Relaxed surfaces of FeBrW4N70 (P1)

Miller indices refer to the conventional cell with roughly a = 9.4 Å, b = 19.0 Å, c = 7.2 Å, alpha = 89.0°, beta = 90.3°, gamma = 119.0°. A slab's termination, or an adsorbate's site, needn't be the most stable one. Unless it was free, the lattice is the bulk crystal's, which may come from another functional.

A (010) slab (2 Br, 2 Fe, 140 N and 8 W atoms), relaxed in r2SCAN+rVV10 with the first 112 atoms held:
152
Lattice="11.8032 0 0 -3.1433 11.444 0 0 0 36.1579" pbc="T T F"
N 4.724 3.92 11.945
N 9.054 9.642 11.945
N 8.886 0.54 11.993
N 2.412 5.587 11.955
N 1.412 6.262 11.993
N 6.742 11.309 11.955
N 7.927 1.14 12.06
N 0.453 6.862 12.06
N 0.807 0.79 12.644
N 5.137 6.512 12.644
N 1.885 1.288 12.838
N 6.215 7.01 12.838
N 5.216 3.465 12.949
N -2.257 9.187 12.949
N 2.893 1.758 13.08
N 7.222 7.48 13.08
N 10.215 2.577 13.638
N 2.741 8.299 13.638
N 5.668 2.982 13.869
N -1.805 8.704 13.869
N 1.155 4.043 14.467
N 5.485 9.765 14.467
N 10.702 2.143 14.566
N 3.229 7.865 14.566
N 2.203 4.433 14.714
N 6.533 10.155 14.714
N 3.315 4.832 14.924
N 7.645 10.554 14.924
N 7.919 1.296 15.437
N 0.446 7.018 15.437
N 7.12 5.07 15.546
N 6.107 5.714 15.468
N -0.353 10.792 15.546
N -1.367 11.436 15.468
N 11.243 1.777 15.581
N 8.087 4.473 15.574
N 3.77 7.499 15.581
N 0.614 10.195 15.574
W 0.074 0.11 16.433
W 4.404 5.832 16.433
N 7.68 1.617 16.496
N 4.167 1.788 16.541
N 0.206 7.339 16.496
N 8.497 7.51 16.541
N 4.442 2.861 16.809
N 8.772 8.583 16.809
N 4.767 3.966 17.17
N -0.96 4.661 17.183
N 9.097 9.688 17.17
N 3.369 10.383 17.183
N 2.442 5.548 17.431
N 6.772 11.27 17.431
N 7.369 1.918 17.626
N -0.104 7.64 17.626
N 10.277 3.873 17.774
N 2.804 9.595 17.774
N 0.586 0.958 17.909
N 4.916 6.68 17.909
N 2.029 4.672 18.073
N 6.358 10.393 18.073
N 9.733 2.998 18.402
N 2.259 8.72 18.402
N 7.647 4.648 18.695
N 0.174 10.37 18.695
N 1.581 3.847 18.766
N 5.911 9.569 18.766
N 3.188 0.013 19.098
N 7.518 5.735 19.098
Fe 1.253 2.006 19.236
Fe 5.583 7.728 19.236
W 8.006 2.652 19.309
W 0.533 8.373 19.309
N 3.06 1.125 19.431
N 7.39 6.847 19.431
N 6.201 2.746 20.032
N -1.272 8.468 20.032
N 8.441 0.942 20.094
N 5.217 3.438 20.147
N 0.968 6.664 20.094
N -2.256 9.16 20.147
N 4.267 4.038 20.294
N 8.597 9.76 20.294
N 8.802 3.505 20.932
N 1.329 9.227 20.932
N 9.695 4.287 21.133
N 2.222 10.009 21.133
N 8.83 0.5 21.153
N 1.357 6.222 21.153
Br 0.189 1.928 21.264
Br 4.519 7.65 21.264
N -1.269 5.018 21.367
N 3.061 10.74 21.367
N 9.182 0.035 22.121
N 6.524 5.144 22.1
N 1.709 5.756 22.121
N -0.949 10.866 22.1
N 4.563 1.319 22.732
N 8.893 7.041 22.732
N 5.597 1.646 23.081
N 6.85 4.808 23.132
N -1.876 7.368 23.081
N -0.623 10.53 23.132
N 6.714 1.971 23.393
N -0.759 7.693 23.393
N 11.297 1.352 24.233
N 10.372 2.006 24.234
N 9.418 2.748 24.206
N 7.208 4.482 24.241
N 3.823 7.074 24.233
N 2.899 7.728 24.234
N 1.945 8.47 24.206
N -0.265 10.204 24.241
N 4.338 4.157 7.378
N 8.668 9.879 7.378
N 3.962 4.445 8.407
N 8.292 10.167 8.407
N 2.583 1.754 8.783
N 6.913 7.476 8.783
N 2.078 0.964 9.43
N 6.408 6.686 9.43
N 3.513 4.733 9.493
N 7.843 10.455 9.493
N 1.583 0.101 10.11
N 5.913 5.823 10.11
N 11.193 1.724 10.478
N 3.72 7.446 10.478
N -0.325 2.858 10.771
N 4.005 8.58 10.771
N -0.089 3.944 11.011
N 4.241 9.666 11.011
W 4.183 5.606 11.116
W 8.512 11.328 11.116
N 0.242 4.399 24.659
N 4.572 10.121 24.659
W 7.628 2.724 25.021
W 0.155 8.446 25.021
N 0.385 5.455 25.057
N 4.715 11.177 25.057
N 8.025 0.831 25.525
N 0.552 6.553 25.525
N 5.864 2.502 25.953
N -1.609 8.224 25.953
N 5.266 1.626 26.524
N 9.596 7.348 26.524
N 8.262 3.511 26.696
N 0.789 9.233 26.696
N 4.667 0.828 27.073
N 8.997 6.55 27.073
N 7.788 3.856 27.755
N 0.315 9.578 27.755
N 7.391 4.193 28.761
N -0.082 9.915 28.761

A (010) slab (2 Br, 2 Fe, 140 N and 8 W atoms), relaxed in r2SCAN+rVV10 with the first 78 atoms held:
152
Lattice="11.8032 0 0 -3.1433 11.444 0 0 0 31.3769" pbc="T T F"
N 5.322 1.585 11.865
N 9.652 7.307 11.865
N 1.256 0.047 11.989
N 8.269 3.526 11.957
N 5.586 5.769 11.989
N 0.796 9.248 11.957
N 10.852 1.648 12.424
N 3.379 7.37 12.424
N 4.75 0.8 12.456
N 9.08 6.522 12.456
N -0.652 2.779 12.701
N 3.678 8.501 12.701
N -0.419 3.872 12.923
N 3.911 9.594 12.923
N 7.889 3.915 13.035
W 3.875 5.513 13.018
N 0.416 9.637 13.035
W 8.205 11.235 13.018
N 4.41 3.815 13.831
N 2.098 5.482 13.841
N 8.74 9.537 13.831
N 6.428 11.204 13.841
N 8.572 0.435 13.879
N 7.613 1.035 13.946
N 1.099 6.157 13.879
N 0.14 6.757 13.946
N 7.59 4.301 14.057
N 0.117 10.023 14.057
N 0.493 0.684 14.53
N 4.823 6.406 14.53
N 1.572 1.183 14.724
N 5.902 6.905 14.724
N 4.902 3.36 14.835
N 9.232 9.082 14.835
N 2.579 1.653 14.966
N 6.909 7.375 14.966
N 9.901 2.472 15.524
N 2.428 8.194 15.524
N 5.354 2.877 15.755
N -2.119 8.599 15.755
N 0.842 3.938 16.353
N 5.172 9.66 16.353
N 10.389 2.037 16.452
N 2.916 7.759 16.452
N 1.89 4.328 16.599
N 6.22 10.05 16.599
N 3.001 4.727 16.81
N 7.331 10.449 16.81
N 7.605 1.19 17.323
N 0.132 6.912 17.323
N 6.806 4.964 17.432
N 5.793 5.609 17.354
N -0.667 10.686 17.432
N -1.68 11.331 17.354
N 10.93 1.671 17.467
N 7.773 4.368 17.46
N 3.456 7.393 17.467
N 0.3 10.09 17.46
W 11.564 0.004 18.319
W 4.09 5.726 18.319
N 7.366 1.512 18.382
N 3.854 1.682 18.427
N -0.107 7.234 18.382
N 8.184 7.404 18.427
N 4.129 2.756 18.695
N 8.459 8.478 18.695
N 4.453 3.861 19.056
N 10.529 4.556 19.068
N 8.783 9.583 19.056
N 3.056 10.278 19.068
N 2.128 5.442 19.317
N 6.458 11.164 19.317
N 7.055 1.813 19.512
N -0.418 7.535 19.512
N 9.964 3.768 19.66
N 2.49 9.49 19.66
N 0.273 0.852 19.795
N 4.603 6.574 19.795
N 6.245 5.294 7.509
N -1.227 11.014 7.507
N 4.738 0.787 8.208
N 9.066 6.512 8.207
N 5.701 1.335 8.464
N 6.674 4.86 8.461
N -1.773 7.058 8.464
N -0.799 10.582 8.461
N 6.735 1.914 8.687
N -0.739 7.637 8.686
N 11.265 1.356 9.239
N 3.791 7.077 9.239
N 3.917 3.933 9.277
N 8.247 9.655 9.276
N 10.35 2.017 9.362
N 2.876 7.738 9.362
N 9.407 2.762 9.465
N 7.135 4.447 9.504
N 1.933 8.484 9.464
N -0.338 10.17 9.504
N 0.338 4.425 9.876
N 4.668 10.148 9.875
W 7.618 2.728 10.29
N 3.604 4.283 10.308
N 0.446 5.472 10.315
W 0.144 8.45 10.29
N 7.934 10.005 10.308
N 4.776 11.194 10.315
N 2.314 1.7 10.713
N 6.644 7.422 10.713
N 8.06 0.832 10.825
N 0.586 6.554 10.825
N 1.776 0.917 11.341
N 5.881 2.456 11.251
N 6.106 6.639 11.341
N -1.592 8.178 11.251
N 3.208 4.63 11.395
N 7.538 10.352 11.395
N 1.721 4.567 19.965
N 6.051 10.288 19.964
N 9.424 2.891 20.291
N 1.951 8.613 20.292
N 7.338 4.551 20.528
N -0.136 10.274 20.525
N 1.285 3.741 20.667
N 5.616 9.462 20.666
N 7.192 5.624 20.963
N -0.282 11.348 20.96
Fe 0.912 1.899 21.132
Fe 5.242 7.62 21.132
W 7.696 2.551 21.185
W 0.221 8.275 21.185
N 2.72 1.001 21.334
N 7.049 6.722 21.337
N 5.885 2.668 21.895
N -1.59 8.392 21.894
N 8.129 0.858 21.974
N 4.938 3.404 22.036
N 0.655 6.583 21.975
N 9.267 9.128 22.035
N 4.017 4.046 22.199
N 8.345 9.769 22.198
N 8.447 3.461 22.805
N 0.971 9.188 22.803
N 8.511 0.304 22.98
N 9.285 4.302 23.01
N 1.037 6.03 22.983
N 1.807 10.029 23.012
Br -0.128 1.799 23.196
Br 4.201 7.524 23.195
N 10.063 5.097 23.25
N 2.585 10.823 23.256
N 1.381 5.453 23.891
N 5.712 11.169 23.888
